Relaxed point defects in YLiS2 (C2/m)

Each is one defect in a periodic cell, named by the atoms that it adds and removes. Nearby atoms may have rearranged, and its site needn't be the most stable one. Unless it was free, the lattice is the bulk crystal's, which may come from another functional.

P in place of one S atom (Li15PS29Y15, charge +1), loosely relaxed in r2SCAN+rVV10:
60
Lattice="-1.5226 5.4162 7.6346 8.2503 -2.7081 7.608 9.7729 8.1243 -0.0266" pbc="T T T"
Li 3.842 3.077 0.734
S 7.625 5.408 1.549
S 1.554 2.813 2.2
Y 1.399 0.236 2.491
S 5.168 2.658 2.999
Li 5.173 5.457 3.013
S 9.056 2.786 3.759
S 8.919 8.067 3.842
Li 8.765 5.441 3.943
S 3.01 0.03 4.578
Li 3.055 2.728 4.671
S 3.025 5.419 4.669
Li 12.932 5.484 4.668
Y 6.596 2.707 5.199
Y 6.503 8.142 5.232
S 6.798 0.028 5.279
S 6.742 5.424 5.345
S 10.395 10.778 5.903
S 10.437 5.418 6.018
Y 10.716 2.713 6.05
Y 0.8 5.355 6.079
Y 10.682 8.111 6.076
Li 4.688 5.378 6.725
S 4.544 2.712 6.844
S 14.233 5.427 6.809
Li 14.266 8.099 6.8
S 4.434 8.092 6.884
Y 8.201 10.877 7.496
Y 8.244 0.01 7.572
S 8.279 2.745 7.595
Y 8.242 5.435 7.602
P 17.984 5.448 7.583
S 8.257 8.148 7.633
Li 12.098 5.411 8.313
Li 12.481 10.363 8.283
S 12.03 2.809 8.361
S 12.031 8.033 8.351
S 1.746 4.424 8.655
S 6.031 0.02 9.143
S 5.982 5.423 9.098
Y 15.561 5.433 9.087
Y 5.791 8.135 9.142
Y 5.852 2.717 9.173
S 10.175 11.158 9.515
S 9.689 5.46 9.886
Y 9.957 2.769 10.015
Y 9.961 8.083 9.966
S 13.409 5.393 10.633
Li 13.481 8.118 10.643
S 13.506 10.781 10.646
Li 3.679 5.335 10.856
S 7.51 2.728 11.417
Li 7.494 5.425 11.415
Li 17.153 8.18 11.408
S 11.306 8.203 12.166
Li 11.291 5.376 12.302
S 14.965 8.116 12.908
Y 14.849 10.852 12.888
S 9.033 5.404 13.77
Li 12.703 8.182 14.449

P in place of one S atom (Li15PS29Y15, charge +3), loosely relaxed in r2SCAN+rVV10:
60
Lattice="-1.5226 5.4162 7.6346 8.2503 -2.7081 7.608 9.7729 8.1243 -0.0266" pbc="T T T"
Li 3.863 3.025 0.71
S 7.757 5.345 1.529
S 1.567 2.941 2.186
Y 1.621 0.547 2.905
S 5.147 2.574 3.021
Li 5.15 5.39 3.002
S 9.022 2.727 3.798
S 8.99 8.038 3.881
Li 8.799 5.391 3.965
S 3.073 5.446 4.631
Li 3.204 2.909 4.764
S 12.906 8.02 4.779
Li 12.92 5.399 4.895
Y 6.601 2.635 5.217
Y 6.476 8.026 5.198
S 6.746 5.353 5.323
S 6.843 -0.071 5.358
S 10.438 10.738 5.848
Y 0.851 5.366 5.956
Y 10.703 2.676 6.083
S 10.467 5.381 6.08
Y 10.701 8.042 6.211
S 4.526 2.706 6.844
Li 4.691 5.379 6.753
S 14.348 5.375 6.867
S 4.448 8.086 6.883
Li 14.334 8.053 6.913
Y 8.055 10.686 7.181
Y 8.297 -0.01 7.612
S 8.264 2.687 7.605
Y 8.205 5.375 7.593
S 8.24 8.086 7.631
P 8.336 13.405 7.731
Li 2.606 2.432 8.222
Li 12.116 5.372 8.341
S 12.08 2.776 8.352
S 1.802 4.839 8.547
S 11.965 8.179 8.475
S 9.695 12.123 8.823
S 6.055 -0.04 9.12
Y 5.814 2.677 9.147
S 5.96 5.388 9.112
Y 15.597 5.352 9.174
Y 5.778 8.091 9.157
S 9.66 5.455 9.887
Y 9.999 2.836 9.97
Y 9.857 8.01 10.026
S 13.391 5.34 10.605
Li 13.367 8.09 10.597
S 13.41 10.842 10.598
Li 3.803 5.343 10.921
Li 7.333 0.095 11.353
S 7.489 2.704 11.384
Li 7.47 5.392 11.429
S 11.271 8.212 12.175
Li 11.307 5.393 12.33
S 14.876 8.062 12.703
Y 14.812 10.79 12.771
S 9.034 5.367 13.767
Li 12.646 8.134 14.441

P in place of one S atom (Li15PS29Y15, charge +2, atomic moments summing to 0.6 μB), relaxed in r2SCAN+rVV10:
60
Lattice="-1.5226 5.4162 7.6346 8.2503 -2.7081 7.608 9.7729 8.1243 -0.0266" pbc="T T T"
Li 3.849 3.068 0.742
S 7.606 5.411 1.547
S 1.547 2.812 2.21
Y 1.392 0.242 2.529
S 5.164 2.653 3.005
Li 5.192 5.45 3.004
Li 8.772 5.439 3.946
S 8.912 8.077 3.857
S 3.023 0.023 4.585
Li 3.073 2.724 4.653
S 3.027 5.409 4.666
Li 12.917 5.466 4.671
Y 6.607 2.716 5.192
Y 6.49 8.142 5.245
S 6.807 0.032 5.289
S 6.743 5.425 5.344
S 10.384 10.777 5.908
Y 10.723 2.719 6.046
Y 0.802 5.352 6.039
S 10.451 5.421 6.022
Y 10.686 8.106 6.09
Li 4.694 5.38 6.728
Li 4.507 -0.017 6.834
S 4.54 2.715 6.831
S 14.278 5.43 6.816
S 4.426 8.09 6.889
Y 8.186 10.874 7.504
P 8.211 -2.667 7.615
Y 8.26 0.029 7.573
S 8.283 2.742 7.592
Y 8.246 5.434 7.602
S 8.253 8.149 7.632
Li 12.076 5.407 8.322
Li 12.484 10.358 8.263
S 12.042 2.807 8.357
S 12.042 8.032 8.354
S 1.679 4.377 8.669
S 6.035 0.017 9.137
Y 5.86 2.728 9.142
S 5.981 5.425 9.097
Y 15.554 5.426 9.132
Y 5.787 8.133 9.148
S 10.116 11.133 9.558
S 9.698 5.46 9.884
Y 9.97 2.777 9.994
Y 9.965 8.085 9.971
S 13.4 5.398 10.635
Li 13.46 8.095 10.643
S 13.485 10.792 10.613
Li 3.697 5.384 10.863
S 7.511 2.731 11.404
Li 7.497 5.439 11.406
S 7.539 8.204 11.391
Li 17.147 8.18 11.386
S 11.321 8.199 12.172
Li 11.293 5.384 12.295
Y 14.862 10.859 12.847
S 14.968 8.128 12.899
S 9.037 5.393 13.77
Li 12.704 8.179 14.46
